Relaxed structures from a DFT study of these cases:
- the reaction Ga* + F* + iPrOH(g) → Ga(OiPr)* + HF(g) at a top Ga atom (originally bonded to 3 F and 2 O) on fluorinated β-Ga2O3(010), with 11.6 F per nm²
- the reaction Ga(OiPr)* + 2 F* → Ga vacancy + GaF2(OiPr)(g) at a top Ga atom (originally bonded to 3 F and 2 O) on fluorinated β-Ga2O3(010), with 11.6 F per nm²
- the reaction Ga* + 3 F* → Ga vacancy + GaF3(g) at a top Ga atom (originally bonded to 3 F and 2 O) on fluorinated β-Ga2O3(010), with 11.6 F per nm²
- the reaction Ga* + 3 F* + iPrOH(g) → Ga vacancy + GaF2(OiPr)(g) + HF(g) at a top Ga atom (originally bonded to 3 F and 2 O) on fluorinated β-Ga2O3(010), with 11.6 F per nm²
- the vacancy left by removing a top Ga atom (originally bonded to 3 F and 2 O) and 3 F on fluorinated β-Ga2O3(010), with 11.6 F per nm²
- a top Ga atom (originally bonded to 3 F and 2 O) carrying 1 OiPr (the surface has 1 F fewer) on fluorinated β-Ga2O3(010), with 11.6 F per nm²

They can include metastable forms and reference structures, such as a clean host or a free molecule. Learned potentials proposed many of the starting structures, and made any amorphous part.

A slab (C3F31Ga48H7O57), relaxed in r2SCAN+rVV10 with the first 48 atoms held:
146
Lattice="11.595 0 0 -2.9132 11.8541 0 0 0 30" pbc="T T F"
F 0.421 1.846 6.002
F 6.207 1.847 6.006
F 2.45 10.017 6.001
F 8.243 10.016 6
F 1.438 5.93 6.186
F 7.235 5.929 6.186
F 4.337 5.929 6.371
F 10.134 5.93 6.371
Ga 0.072 5.023 7.224
Ga 5.868 5.022 7.224
Ga 2.802 6.839 7.224
Ga 8.6 6.838 7.224
F 1.545 0.019 7.572
F 7.342 0.02 7.572
Ga 1.18 1.976 7.566
Ga 6.975 1.976 7.567
O 1.456 3.825 7.609
F 4.438 3.794 7.647
O 7.253 3.825 7.608
F 10.237 3.793 7.646
O 1.418 8.035 7.608
O 7.216 8.034 7.609
F -1.565 8.067 7.646
F 4.232 8.066 7.645
Ga 1.692 9.885 7.566
Ga 7.489 9.884 7.566
F 1.327 11.842 7.574
F 7.126 11.844 7.573
O 0.003 5.939 8.832
O 2.871 5.923 8.832
O 5.801 5.938 8.832
O 8.669 5.922 8.832
O 2.711 2.022 8.922
O 8.508 2.022 8.923
Ga 2.882 4.02 8.894
Ga 8.68 4.019 8.893
Ga -0.009 7.841 8.893
Ga 5.79 7.84 8.894
O 0.161 9.838 8.921
O 5.959 9.839 8.92
Ga 4.268 1.071 9.055
Ga 10.066 1.071 9.054
O 0.104 1.823 9.086
O 5.9 1.823 9.087
O 2.77 10.037 9.085
O 8.567 10.038 9.085
Ga -1.396 10.79 9.053
Ga 4.402 10.79 9.053
Ga -0.032 4.85 10.322
Ga 5.767 4.85 10.322
Ga 2.905 7.009 10.323
Ga 8.703 7.011 10.322
O 4.161 3.971 10.374
O 9.957 3.973 10.375
O -1.286 7.888 10.374
O 4.51 7.891 10.372
O 1.541 3.849 10.472
O 7.339 3.85 10.47
O 1.333 8.011 10.469
O 7.13 8.014 10.472
O 4.263 0.061 10.589
O 10.065 0.061 10.588
Ga 1.344 1.858 10.561
Ga 7.142 1.855 10.56
Ga 1.532 10.004 10.56
Ga 7.329 10.003 10.563
O -1.393 11.799 10.588
O 4.407 11.796 10.593
Ga 2.994 4.074 11.892
Ga 8.787 4.08 11.893
O 0.068 5.868 11.867
O 5.865 5.876 11.862
O 2.809 5.985 11.865
O 8.605 5.995 11.868
Ga -0.115 7.781 11.891
Ga 5.676 7.787 11.889
O 2.797 2.085 11.984
O 8.593 2.086 11.98
O 0.08 9.772 11.981
O 5.874 9.776 11.989
Ga 4.369 1.08 12.134
Ga 10.168 1.088 12.125
O 0.178 1.967 12.082
O 5.974 1.961 12.075
O 2.702 9.895 12.075
O 8.493 9.894 12.084
Ga -1.494 10.771 12.125
Ga 4.303 10.783 12.145
O 4.233 4.118 13.37
O 10.029 4.117 13.37
Ga 0.071 4.854 13.399
Ga 5.865 4.868 13.397
Ga 2.809 6.993 13.401
Ga 8.605 7.009 13.4
O 4.444 7.739 13.369
O -1.355 7.752 13.371
O 1.629 3.903 13.543
O 7.424 3.921 13.523
O 1.249 7.938 13.524
O 7.048 7.96 13.547
O 1.454 0.006 13.614
O 7.248 0.01 13.642
O 10.127 -0.001 13.614
Ga 1.468 1.905 13.561
Ga 7.254 1.913 13.556
Ga 1.426 9.944 13.556
Ga 7.203 9.956 13.565
O 1.412 11.845 13.62
F -0.088 2.146 14.811
O 2.91 2.091 14.844
O 8.684 2.117 14.832
F 5.717 2.151 14.781
F 2.962 9.674 14.781
F 8.768 9.715 14.814
O 0.002 9.75 14.848
Ga 3.162 3.943 14.887
Ga 8.943 3.964 14.881
F 0.087 5.938 14.881
F 2.791 5.911 14.884
F 5.888 5.947 14.88
F 8.586 5.926 14.881
Ga -0.269 7.901 14.88
Ga 5.518 7.915 14.882
O 5.765 9.767 14.856
Ga 4.294 0.89 15.247
Ga 10.07 0.922 15.217
Ga -1.398 10.943 15.218
Ga 4.374 10.97 15.273
F 11.583 0.004 16.077
O 2.842 11.844 16.179
F 2.806 0.004 16.277
F 8.76 0.025 16.268
F 3.866 4.082 16.481
F 9.644 4.097 16.475
F 4.803 7.743 16.471
F -0.973 7.77 16.474
H 3.99 9.697 17.302
H 1.679 10.639 17.399
C 2.537 11.306 17.515
H 4.266 1.198 18.014
C 3.736 10.52 17.99
H 4.6 11.167 18.145
C 5.107 0.62 18.411
H 5.964 1.286 18.514
H 3.512 10.021 18.934
H 4.81 0.266 19.399

A slab (C3F31Ga48H7O57), relaxed in r2SCAN+rVV10 with the first 48 atoms held:
146
Lattice="11.595 0 0 -2.9132 11.8541 0 0 0 30" pbc="T T F"
F 0.421 1.846 6.002
F 6.207 1.847 6.006
F 2.45 10.017 6.001
F 8.243 10.016 6
F 1.438 5.93 6.186
F 7.235 5.929 6.186
F 4.337 5.929 6.371
F 10.134 5.93 6.371
Ga 0.072 5.023 7.224
Ga 5.868 5.022 7.224
Ga 2.802 6.839 7.224
Ga 8.6 6.838 7.224
F 1.545 0.019 7.572
F 7.342 0.02 7.572
Ga 1.18 1.976 7.566
Ga 6.975 1.976 7.567
O 1.456 3.825 7.609
F 4.438 3.794 7.647
O 7.253 3.825 7.608
F 10.237 3.793 7.646
O 1.418 8.035 7.608
O 7.216 8.034 7.609
F -1.565 8.067 7.646
F 4.232 8.066 7.645
Ga 1.692 9.885 7.566
Ga 7.489 9.884 7.566
F 1.327 11.842 7.574
F 7.126 11.844 7.573
O 0.003 5.939 8.832
O 2.871 5.923 8.832
O 5.801 5.938 8.832
O 8.669 5.922 8.832
O 2.711 2.022 8.922
O 8.508 2.022 8.923
Ga 2.882 4.02 8.894
Ga 8.68 4.019 8.893
Ga -0.009 7.841 8.893
Ga 5.79 7.84 8.894
O 0.161 9.838 8.921
O 5.959 9.839 8.92
Ga 4.268 1.071 9.055
Ga 10.066 1.071 9.054
O 0.104 1.823 9.086
O 5.9 1.823 9.087
O 2.77 10.037 9.085
O 8.567 10.038 9.085
Ga -1.396 10.79 9.053
Ga 4.402 10.79 9.053
Ga -0.031 4.85 10.322
Ga 5.766 4.851 10.323
Ga 2.905 7.011 10.322
Ga 8.703 7.011 10.322
O 4.161 3.971 10.372
O 9.957 3.973 10.374
O -1.285 7.887 10.375
O 4.51 7.89 10.373
O 1.542 3.848 10.472
O 7.338 3.851 10.47
O 1.333 8.011 10.469
O 7.13 8.012 10.471
O 4.263 0.064 10.594
O 10.065 0.062 10.588
Ga 1.343 1.857 10.563
Ga 7.14 1.857 10.56
Ga 1.53 10.005 10.56
Ga 7.328 10.003 10.562
O -1.393 11.799 10.587
O 4.408 11.798 10.588
Ga 2.995 4.074 11.889
Ga 8.786 4.08 11.891
O 0.067 5.866 11.868
O 5.863 5.876 11.865
O 2.807 5.985 11.862
O 8.604 5.993 11.867
Ga -0.115 7.78 11.893
Ga 5.676 7.787 11.892
O 2.798 2.084 11.989
O 8.592 2.089 11.981
O 0.079 9.774 11.98
O 5.875 9.775 11.983
Ga 4.369 1.078 12.146
Ga 10.166 1.09 12.125
O 0.179 1.967 12.084
O 5.97 1.965 12.075
O 2.698 9.899 12.075
O 8.494 9.893 12.082
Ga -1.495 10.773 12.125
Ga 4.303 10.781 12.134
O 4.228 4.122 13.368
O 10.027 4.109 13.371
Ga 0.067 4.852 13.4
Ga 5.863 4.868 13.4
Ga 2.808 6.993 13.397
Ga 8.601 7.007 13.399
O -1.357 7.744 13.371
O 4.44 7.743 13.371
O 1.624 3.901 13.546
O 7.423 3.922 13.525
O 1.249 7.939 13.524
O 7.044 7.959 13.544
O 1.459 0.008 13.614
O 7.26 0.016 13.619
O 10.131 0 13.614
Ga 1.47 1.905 13.565
Ga 7.247 1.916 13.555
Ga 1.419 9.947 13.556
Ga 7.204 9.956 13.561
O 1.425 11.85 13.642
F -0.096 2.146 14.814
O 8.671 2.11 14.848
F 5.71 2.186 14.781
O -0.011 9.743 14.832
F 2.955 9.71 14.782
F 8.762 9.715 14.812
O 5.762 9.77 14.843
O 2.908 2.095 14.857
Ga 3.155 3.947 14.882
Ga 8.94 3.96 14.88
F 0.086 5.933 14.882
F 2.784 5.914 14.881
F 5.881 5.949 14.884
F 8.584 5.923 14.881
Ga -0.27 7.896 14.881
Ga 5.512 7.918 14.887
Ga 10.071 0.918 15.218
Ga -1.397 10.939 15.217
Ga 4.378 10.971 15.246
Ga 4.299 0.89 15.274
F 0.001 0.003 16.077
O 5.83 0.017 16.18
F 8.779 0.003 16.276
F -0.088 11.836 16.269
F 3.871 4.12 16.47
F 9.642 4.091 16.474
F -0.97 7.763 16.476
F 4.813 7.778 16.482
H 4.686 2.173 17.291
H 6.996 1.23 17.39
C 6.138 0.563 17.512
C 4.941 1.354 17.983
H 4.412 10.678 18.024
H 4.076 0.71 18.146
C 3.569 11.256 18.416
H 2.712 10.588 18.521
H 5.168 1.86 18.924
H 3.862 11.616 19.403

A slab (C3F31Ga48H7O57), relaxed in r2SCAN+rVV10 with the first 48 atoms held:
146
Lattice="11.595 0 0 -2.9132 11.8541 0 0 0 30" pbc="T T F"
F 0.421 1.846 6.002
F 6.207 1.847 6.006
F 2.45 10.017 6.001
F 8.243 10.016 6
F 1.438 5.93 6.186
F 7.235 5.929 6.186
F 4.337 5.929 6.371
F 10.134 5.93 6.371
Ga 0.072 5.023 7.224
Ga 5.868 5.022 7.224
Ga 2.802 6.839 7.224
Ga 8.6 6.838 7.224
F 1.545 0.019 7.572
F 7.342 0.02 7.572
Ga 1.18 1.976 7.566
Ga 6.975 1.976 7.567
O 1.456 3.825 7.609
F 4.438 3.794 7.647
O 7.253 3.825 7.608
F 10.237 3.793 7.646
O 1.418 8.035 7.608
O 7.216 8.034 7.609
F -1.565 8.067 7.646
F 4.232 8.066 7.645
Ga 1.692 9.885 7.566
Ga 7.489 9.884 7.566
F 1.327 11.842 7.574
F 7.126 11.844 7.573
O 0.003 5.939 8.832
O 2.871 5.923 8.832
O 5.801 5.938 8.832
O 8.669 5.922 8.832
O 2.711 2.022 8.922
O 8.508 2.022 8.923
Ga 2.882 4.02 8.894
Ga 8.68 4.019 8.893
Ga -0.009 7.841 8.893
Ga 5.79 7.84 8.894
O 0.161 9.838 8.921
O 5.959 9.839 8.92
Ga 4.268 1.071 9.055
Ga 10.066 1.071 9.054
O 0.104 1.823 9.086
O 5.9 1.823 9.087
O 2.77 10.037 9.085
O 8.567 10.038 9.085
Ga -1.396 10.79 9.053
Ga 4.402 10.79 9.053
Ga -0.031 4.849 10.322
Ga 5.767 4.851 10.324
Ga 2.905 7.009 10.324
Ga 8.701 7.011 10.322
O 4.162 3.971 10.373
O 9.957 3.974 10.375
O -1.287 7.887 10.375
O 4.51 7.889 10.372
O 1.542 3.848 10.471
O 7.339 3.851 10.471
O 1.332 8.008 10.468
O 7.129 8.014 10.472
O 4.263 0.062 10.589
O 10.065 0.062 10.588
Ga 1.344 1.857 10.561
Ga 7.142 1.856 10.56
Ga 1.53 10.003 10.556
Ga 7.329 10.004 10.563
O -1.394 11.798 10.588
O 4.408 11.797 10.592
Ga 2.997 4.073 11.892
Ga 8.787 4.082 11.893
O 0.067 5.864 11.868
O 5.865 5.878 11.865
O 2.808 5.983 11.864
O 8.603 5.996 11.869
Ga -0.117 7.777 11.892
Ga 5.676 7.789 11.891
O 2.799 2.084 11.983
O 8.593 2.089 11.982
O 0.078 9.769 11.977
O 5.873 9.778 11.988
Ga 4.371 1.08 12.134
Ga 10.168 1.09 12.126
O 0.179 1.968 12.083
O 5.973 1.964 12.076
O 2.701 9.893 12.065
O 8.493 9.893 12.085
Ga -1.495 10.77 12.125
Ga 4.3 10.783 12.143
O 4.236 4.116 13.371
O 10.026 4.115 13.371
Ga 0.071 4.847 13.399
Ga 5.863 4.877 13.404
Ga 2.809 6.987 13.402
Ga 8.601 7.012 13.4
O -1.355 7.746 13.375
O 4.441 7.736 13.367
O 1.631 3.898 13.545
O 7.419 3.923 13.532
O 1.249 7.935 13.524
O 7.043 7.963 13.547
Ga 1.424 9.94 13.545
O 1.457 0.007 13.613
O 7.248 0.016 13.637
O 10.13 0 13.614
Ga 1.472 1.904 13.561
Ga 7.253 1.918 13.557
Ga 7.201 9.957 13.566
O 1.418 11.84 13.617
F 2.973 9.685 14.742
F -0.088 2.146 14.812
O 2.918 2.081 14.843
F 5.716 2.132 14.793
O 8.683 2.117 14.835
F 8.766 9.716 14.816
O -0.007 9.751 14.831
Ga 3.167 3.933 14.889
Ga 8.941 3.965 14.882
F 0.087 5.931 14.879
F 2.791 5.905 14.884
F 8.584 5.93 14.882
F 5.881 5.958 14.889
Ga -0.26 7.896 14.879
Ga 5.503 7.923 14.886
O 5.759 9.772 14.853
Ga 4.301 0.867 15.249
Ga 10.073 0.922 15.217
Ga -1.396 10.945 15.218
Ga 4.371 10.978 15.266
F 0.005 0.006 16.078
O 2.854 11.823 16.211
F 8.773 0.016 16.264
F -0.081 11.848 16.281
F 3.881 4.084 16.475
F 9.645 4.102 16.474
F -0.898 7.775 16.5
F 4.764 7.784 16.467
H 1.326 9.762 17.057
H 3.018 9.313 17.374
C 2.593 11.42 17.616
C 2.194 9.965 17.682
H 4.671 0.198 17.932
H 4.641 11.069 18.198
H 7.046 0.911 18.321
C 3.81 11.733 18.452
H 1.941 9.706 18.712
H 3.574 11.567 19.504

A slab (C3F31Ga48H7O57), relaxed in r2SCAN+rVV10 with the first 48 atoms held:
146
Lattice="11.595 0 0 -2.9132 11.8541 0 0 0 30" pbc="T T F"
F 0.421 1.846 6.002
F 6.207 1.847 6.006
F 2.45 10.017 6.001
F 8.243 10.016 6
F 1.438 5.93 6.186
F 7.235 5.929 6.186
F 4.337 5.929 6.371
F 10.134 5.93 6.371
Ga 0.072 5.023 7.224
Ga 5.868 5.022 7.224
Ga 2.802 6.839 7.224
Ga 8.6 6.838 7.224
F 1.545 0.019 7.572
F 7.342 0.02 7.572
Ga 1.18 1.976 7.566
Ga 6.975 1.976 7.567
O 1.456 3.825 7.609
F 4.438 3.794 7.647
O 7.253 3.825 7.608
F 10.237 3.793 7.646
O 1.418 8.035 7.608
O 7.216 8.034 7.609
F -1.565 8.067 7.646
F 4.232 8.066 7.645
Ga 1.692 9.885 7.566
Ga 7.489 9.884 7.566
F 1.327 11.842 7.574
F 7.126 11.844 7.573
O 0.003 5.939 8.832
O 2.871 5.923 8.832
O 5.801 5.938 8.832
O 8.669 5.922 8.832
O 2.711 2.022 8.922
O 8.508 2.022 8.923
Ga 2.882 4.02 8.894
Ga 8.68 4.019 8.893
Ga -0.009 7.841 8.893
Ga 5.79 7.84 8.894
O 0.161 9.838 8.921
O 5.959 9.839 8.92
Ga 4.268 1.071 9.055
Ga 10.066 1.071 9.054
O 0.104 1.823 9.086
O 5.9 1.823 9.087
O 2.77 10.037 9.085
O 8.567 10.038 9.085
Ga -1.396 10.79 9.053
Ga 4.402 10.79 9.053
Ga -0.034 4.848 10.32
Ga 5.763 4.851 10.323
Ga 2.907 7.014 10.318
Ga 8.706 7.007 10.324
O 4.159 3.97 10.374
O 9.955 3.969 10.374
O -1.286 7.89 10.374
O 4.514 7.892 10.373
O 1.538 3.849 10.467
O 7.333 3.846 10.474
O 1.335 8.013 10.466
O 7.136 8.013 10.472
O 4.267 0.066 10.595
O 10.062 0.061 10.589
Ga 1.342 1.856 10.56
Ga 7.134 1.857 10.568
Ga 1.53 10.007 10.559
Ga 7.335 10.004 10.565
O -1.393 11.797 10.59
O 4.407 11.8 10.588
Ga 2.985 4.077 11.889
Ga 8.784 4.069 11.891
O 0.059 5.874 11.858
O 5.868 5.875 11.864
O 2.813 5.989 11.856
O 8.602 5.982 11.865
Ga -0.111 7.787 11.889
Ga 5.687 7.788 11.889
O 2.788 2.087 11.978
O 8.584 2.085 11.989
O 0.085 9.776 11.975
O 5.885 9.774 11.986
Ga 4.356 1.081 12.146
Ga 10.157 1.082 12.131
O 0.166 1.966 12.075
O 5.964 1.96 12.093
O 2.706 9.898 12.074
O 8.506 9.897 12.086
Ga -1.484 10.78 12.138
Ga 4.313 10.777 12.129
O 4.224 4.124 13.372
O 10.014 4.118 13.373
Ga 0.051 4.871 13.393
Ga 5.857 4.868 13.399
Ga 2.821 6.999 13.389
Ga 8.614 6.99 13.399
O -1.351 7.739 13.371
O 4.457 7.741 13.369
O 1.609 3.927 13.516
O 7.402 3.902 13.549
O 1.26 7.938 13.513
O 7.066 7.952 13.542
O 1.458 0.015 13.627
O 7.264 0.005 13.621
Ga 1.437 1.92 13.555
Ga 7.231 1.905 13.575
Ga 1.438 9.945 13.555
Ga 7.237 9.95 13.567
O 1.414 11.849 13.64
O 7.211 11.85 13.622
O 2.866 2.128 14.811
F -0.116 2.155 14.798
O 0.009 9.742 14.81
F 2.994 9.692 14.787
O 5.81 9.749 14.848
F 8.801 9.744 14.836
F 5.666 2.102 14.853
O 8.665 2.103 14.851
Ga 3.127 3.968 14.873
Ga 8.935 3.951 14.887
F 0.081 5.941 14.885
F 2.784 5.93 14.878
F 5.887 5.942 14.888
F 8.582 5.916 14.887
Ga -0.258 7.903 14.875
Ga 5.534 7.902 14.885
Ga 10.052 0.909 15.233
Ga 4.425 10.939 15.229
Ga -1.357 10.966 15.243
Ga 4.213 0.891 15.263
F 11.533 0.033 16.107
F 2.953 11.8 16.105
O 2.856 0.016 16.323
F 5.785 11.852 16.276
F 3.785 4.108 16.488
F 9.659 4.089 16.471
F -0.935 7.788 16.485
F 4.806 7.772 16.467
C 2.872 0.029 17.789
H 3.255 2.163 17.835
H 4.718 1.137 17.87
H -0.094 9.722 17.926
H 1.531 10.427 17.967
H 1.827 0.162 18.087
C 3.679 1.234 18.215
C 0.498 10.564 18.293
H 3.727 1.3 19.303
H 0.473 10.544 19.384

A molecule (C3F2GaH7O), relaxed in r2SCAN+rVV10:
14
C3F2GaH7O
Ga 0.403 1.209 -1.737
F 0.632 2.606 -2.723
F 0.613 -0.302 -2.564
O -0.006 1.401 -0.048
C -0.192 0.246 0.792
C 1.09 -0.558 0.89
C -1.367 -0.584 0.311
H -0.428 0.675 1.772
H 1.917 0.077 1.211
H 1.335 -1.002 -0.08
H 0.984 -1.373 1.609
H -1.145 -1.024 -0.666
H -2.263 0.032 0.23
H -1.573 -1.403 1.003
